Relaxed structures: P63/mmc Ta2AlC(0001) on P63/mmc Nb2AlC(0001)

1 cell of Ta2AlC(0001) on 1 of Nb2AlC(0001), with [1-210] along [11-20]; the film is strained by +0.9% and +0.9% in the plane and −0.4% along its normal. The learned potential PET-MAD placed the film on the substrate, for up to three pairs of terminations. DFT then relaxed up to 6 Å on each side of the interface, with the rest of the substrate held and the rest of the film rigid, and the same atoms of each slab alone.

The interface (4 Al, 4 C, 4 Nb and 4 Ta atoms), relaxed in r2SCAN+rVV10:
16
Lattice="3.0966 0 0 -1.5483 2.6817 0 0 0 40.32" pbc="T T F"
Al 0.005 1.786 7.286
Nb 1.547 0.892 9.502
C 3.096 0 10.738
Nb 0 1.788 11.991
Al 1.548 0.894 14.221
Nb -0.006 1.789 16.465
C 1.544 2.681 17.722
Nb 1.553 0.888 18.96
Ta -0.018 1.795 21.427
C 3.088 0.001 22.663
Ta 1.543 0.892 23.92
Al -0.013 1.79 26.135
Ta 1.536 0.896 28.353
C 3.084 0.003 29.607
Ta -0.014 1.789 30.846
Al 1.541 0.895 33.059

The strained slab of P63/mmc Ta2AlC(0001) alone (2 Al, 2 C and 4 Ta atoms), relaxed in r2SCAN+rVV10:
8
Lattice="3.0966 0 0 -1.5483 2.6817 0 0 0 25.6" pbc="T T F"
Ta -0.024 1.786 7.017
C 1.54 2.67 8.207
Ta 1.552 0.876 9.467
Al -0.009 1.776 11.694
Ta 1.539 0.882 13.912
C 1.54 2.671 15.166
Ta -0.011 1.775 16.406
Al 1.545 0.881 18.618

The interface (4 Al, 4 C, 4 Nb and 4 Ta atoms), relaxed in r2SCAN+rVV10:
16
Lattice="3.0966 0 0 -1.5483 2.6817 0 0 0 40.32" pbc="T T F"
Nb 0.003 1.786 7.45
C -1.546 2.679 8.62
Nb 1.553 0.893 9.872
Al 0 1.788 12.108
Nb 1.555 0.89 14.34
C 0.001 0 15.577
Nb -0.006 1.791 16.818
Al 1.557 0.889 19.046
Ta -0.005 1.791 21.273
C -1.548 2.681 22.51
Ta 1.556 0.889 23.748
Al -0.003 1.79 25.967
Ta 1.546 0.896 28.185
C 3.094 0.002 29.439
Ta -0.004 1.789 30.679
Al 1.551 0.894 32.892

The interface (4 Al, 4 C, 4 Nb and 4 Ta atoms), relaxed in r2SCAN+rVV10:
16
Lattice="3.0966 0 0 -1.5483 2.6817 0 0 0 40.32" pbc="T T F"
Al 0.005 1.786 7.415
Nb 1.547 0.892 9.63
C 3.096 0 10.866
Nb 0 1.788 12.119
Al 1.548 0.894 14.35
Nb -0.005 1.791 16.586
C -1.547 2.681 17.824
Nb 1.557 0.889 19.068
Al -0.006 1.791 21.295
Ta 1.556 0.89 23.522
C 0.001 0 24.758
Ta -0.009 1.794 25.994
Al 1.553 0.891 28.206
Ta 0.006 1.789 30.408
C 0.007 0.002 31.646
Ta 1.554 0.895 32.918

The strained slab of P63/mmc Ta2AlC(0001) alone (2 Al, 2 C and 4 Ta atoms), relaxed in r2SCAN+rVV10:
8
Lattice="3.0966 0 0 -1.5483 2.6817 0 0 0 25.6" pbc="T T F"
Al 0.002 1.787 6.997
Ta 1.559 0.889 9.217
C -1.544 2.68 10.451
Ta -0.005 1.791 11.692
Al 1.554 0.889 13.906
Ta 0.008 1.786 16.108
C 0.008 0 17.346
Ta 1.556 0.893 18.618
